Relaxed structures: P63/mmc Ti(10-10) on I41/amd YSi2(103)

8 cells of Ti(10-10) on 3 of YSi2(103), with [1-213] along [3-3-1]; the film is strained by +1.4% and +1.2% in the plane and −1.1% along its normal. The learned potential PET-MAD placed the film on the substrate, for up to three pairs of terminations. DFT then relaxed up to 6 Å on each side of the interface, with the rest of the substrate held and the rest of the film rigid, and the same atoms of each slab alone.

The interface (Si48Ti80Y24), relaxed in r2SCAN+rVV10:
152
Lattice="-5.9291 -9.4018 0 5.9291 -9.4018 0 0 0 38.4" pbc="T T F"
Si -0.007 -14.223 7.579
Si -1.983 -4.821 7.579
Si 1.97 -4.821 7.579
Si -3.953 -10.127 8.141
Si 0 -10.127 8.141
Si 3.953 -10.127 8.141
Y -3.957 -6.888 8.425
Y -0.004 -6.888 8.425
Y 3.949 -6.888 8.425
Si 0.002 -18.559 8.975
Y -1.982 -12.366 9.038
Y 1.97 -12.366 9.038
Si -1.975 -9.158 8.975
Si 1.978 -9.158 8.975
Y -0.006 -2.964 9.038
Si -0.003 -14.573 9.839
Si -1.979 -5.171 9.839
Si 1.974 -5.171 9.839
Si -0.005 -16.84 10.603
Si -1.982 -7.438 10.603
Si 1.971 -7.438 10.603
Si -0.003 -12.816 11.372
Y -3.955 -9.673 11.352
Y -0.003 -9.673 11.352
Y 3.95 -9.673 11.352
Si -1.979 -3.415 11.372
Si 1.974 -3.415 11.372
Si -1.979 -11.855 12.114
Si 1.974 -11.855 12.114
Si -0.002 -2.453 12.114
Y -1.978 -15.012 12.15
Y 1.974 -15.012 12.15
Y -0.002 -5.61 12.15
Si 0 -17.241 12.871
Si -1.976 -7.839 12.871
Si 1.976 -7.839 12.871
Si -1.976 -10.057 13.615
Si 1.976 -10.057 13.615
Si 0 -0.655 13.615
Si -0.001 -15.41 14.332
Y -0.001 -12.25 14.316
Y -3.962 -12.269 14.36
Y 3.96 -12.269 14.359
Si -1.955 -6.047 14.445
Si 1.954 -6.047 14.446
Si -1.969 -14.465 15.131
Si 1.967 -14.465 15.13
Y -3.983 -8.197 15.141
Y 0 -8.215 15.104
Y 3.983 -8.197 15.14
Si -0.001 -4.984 15.181
Si -1.992 -10.305 15.899
Si 1.991 -10.305 15.899
Si 0 -0.968 15.928
Si -1.969 -12.637 16.564
Si 1.969 -12.637 16.562
Si -0.001 -3.22 16.744
Y 0 -14.989 17.335
Y -2.029 -5.363 17.383
Y 2.027 -5.361 17.385
Si 0 -17.975 17.487
Y 0.001 -10.894 17.867
Y -3.889 -10.784 17.994
Y 3.888 -10.784 17.993
Si 0.002 -7.666 18.189
Si -3.787 -7.72 18.465
Si 3.788 -7.72 18.466
Si -1.794 -13.09 18.85
Si 1.796 -13.09 18.849
Si -1.809 -9.006 19.026
Si 1.812 -9.008 19.027
Si -0.007 -3.361 19.11
Ti 0.002 -17.804 20.166
Ti -1.461 -6.608 20.224
Ti 1.469 -6.61 20.225
Ti -1.675 -15.388 20.269
Ti 1.681 -15.386 20.268
Ti -1.732 -11.083 20.532
Ti 1.737 -11.085 20.534
Ti -3.407 -13.367 20.809
Ti 3.419 -13.367 20.801
Ti 0.002 -13.219 20.832
Ti -4.576 -11.133 20.922
Ti 4.583 -11.131 20.92
Ti 0.001 -8.853 20.929
Ti -3.301 -8.589 21.044
Ti 3.305 -8.591 21.045
Ti 0.005 -4.367 21.317
Ti 0.003 -15.752 22.442
Ti -2.772 -6.062 22.645
Ti 2.779 -6.063 22.647
Ti 0.003 -10.95 22.793
Ti -2.866 -10.766 22.909
Ti 2.873 -10.765 22.909
Ti 0.004 -6.208 22.859
Ti 0.003 -0.861 22.858
Ti -1.476 -13.287 23.317
Ti 1.484 -13.287 23.315
Ti -1.445 -8.473 23.424
Ti 1.45 -8.474 23.424
Ti -1.441 -3.641 23.508
Ti 1.449 -3.641 23.51
Ti -4.3 -8.323 23.572
Ti 4.307 -8.323 23.572
Ti -1.479 -15.481 25.213
Ti 1.485 -15.481 25.213
Ti -4.444 -10.78 25.213
Ti -1.479 -10.78 25.213
Ti 1.485 -10.78 25.213
Ti 4.45 -10.78 25.213
Ti -1.479 -6.08 25.213
Ti 1.485 -6.08 25.213
Ti 0.003 -17.832 26.017
Ti -2.962 -13.131 26.017
Ti 0.003 -13.131 26.017
Ti 2.967 -13.131 26.017
Ti -2.962 -8.43 26.017
Ti 0.003 -8.43 26.017
Ti 2.967 -8.43 26.017
Ti 0.003 -3.729 26.017
Ti -0.002 -15.476 27.731
Ti -2.967 -10.775 27.731
Ti -0.002 -10.775 27.731
Ti 2.962 -10.775 27.731
Ti -2.967 -6.074 27.731
Ti -0.002 -6.074 27.731
Ti 2.962 -6.074 27.731
Ti -0.002 -1.373 27.731
Ti -1.486 -13.126 28.499
Ti 1.479 -13.126 28.499
Ti -4.45 -8.425 28.499
Ti -1.486 -8.425 28.499
Ti 1.479 -8.425 28.499
Ti 4.443 -8.425 28.499
Ti -1.486 -3.724 28.499
Ti 1.479 -3.724 28.499
Ti -1.489 -15.479 30.096
Ti 1.475 -15.479 30.096
Ti -4.454 -10.778 30.096
Ti -1.489 -10.778 30.096
Ti 1.475 -10.778 30.096
Ti 4.44 -10.778 30.096
Ti -1.489 -6.077 30.096
Ti 1.475 -6.077 30.096
Ti -0.009 -17.827 30.853
Ti -2.974 -13.126 30.853
Ti -0.009 -13.126 30.853
Ti 2.955 -13.126 30.853
Ti -2.974 -8.425 30.853
Ti -0.009 -8.425 30.853
Ti 2.955 -8.425 30.853
Ti -0.009 -3.724 30.853

The strained slab of P63/mmc Ti(10-10) alone (Ti80), relaxed in r2SCAN+rVV10:
80
Lattice="-5.9291 -9.4018 0 5.9291 -9.4018 0 0 0 24" pbc="T T F"
Ti -1.463 -15.403 6.684
Ti 1.501 -15.403 6.684
Ti -4.428 -10.702 6.684
Ti -1.463 -10.702 6.684
Ti 1.501 -10.702 6.684
Ti 4.466 -10.702 6.684
Ti -1.463 -6.001 6.684
Ti 1.501 -6.001 6.684
Ti 0.019 -17.753 7.463
Ti -2.946 -13.052 7.463
Ti 0.019 -13.052 7.463
Ti 2.983 -13.052 7.463
Ti -2.946 -8.351 7.463
Ti 0.019 -8.351 7.463
Ti 2.983 -8.351 7.463
Ti 0.019 -3.65 7.463
Ti 0.019 -15.402 9.082
Ti -2.945 -10.701 9.082
Ti 0.019 -10.701 9.082
Ti 2.984 -10.701 9.082
Ti -2.945 -6 9.082
Ti 0.019 -6 9.082
Ti 2.984 -6 9.082
Ti 0.019 -1.299 9.082
Ti -1.464 -13.051 9.881
Ti 1.501 -13.051 9.881
Ti -4.428 -8.35 9.881
Ti -1.464 -8.35 9.881
Ti 1.501 -8.351 9.881
Ti 4.465 -8.35 9.881
Ti -1.464 -3.649 9.881
Ti 1.501 -3.649 9.881
Ti -1.462 -15.403 11.595
Ti 1.503 -15.403 11.595
Ti -4.426 -10.702 11.595
Ti -1.462 -10.702 11.595
Ti 1.503 -10.702 11.595
Ti 4.467 -10.702 11.595
Ti -1.462 -6.001 11.595
Ti 1.503 -6.001 11.595
Ti 0.02 -17.754 12.399
Ti -2.944 -13.053 12.399
Ti 0.02 -13.053 12.399
Ti 2.985 -13.053 12.399
Ti -2.944 -8.352 12.399
Ti 0.02 -8.352 12.399
Ti 2.985 -8.352 12.399
Ti 0.02 -3.651 12.399
Ti 0.015 -15.398 14.113
Ti -2.949 -10.697 14.113
Ti 0.015 -10.697 14.113
Ti 2.98 -10.697 14.113
Ti -2.949 -5.996 14.113
Ti 0.015 -5.996 14.113
Ti 2.98 -5.996 14.113
Ti 0.015 -1.295 14.113
Ti -1.468 -13.048 14.881
Ti 1.496 -13.048 14.881
Ti -4.433 -8.347 14.881
Ti -1.468 -8.347 14.881
Ti 1.496 -8.347 14.881
Ti 4.461 -8.347 14.881
Ti -1.468 -3.646 14.881
Ti 1.496 -3.646 14.881
Ti -1.472 -15.401 16.478
Ti 1.493 -15.401 16.478
Ti -4.437 -10.7 16.478
Ti -1.472 -10.7 16.478
Ti 1.492 -10.7 16.478
Ti 4.457 -10.7 16.478
Ti -1.472 -5.999 16.478
Ti 1.493 -5.999 16.478
Ti 0.008 -17.749 17.235
Ti -2.957 -13.048 17.235
Ti 0.008 -13.048 17.235
Ti 2.973 -13.048 17.235
Ti -2.957 -8.347 17.235
Ti 0.008 -8.347 17.235
Ti 2.973 -8.347 17.235
Ti 0.008 -3.646 17.235
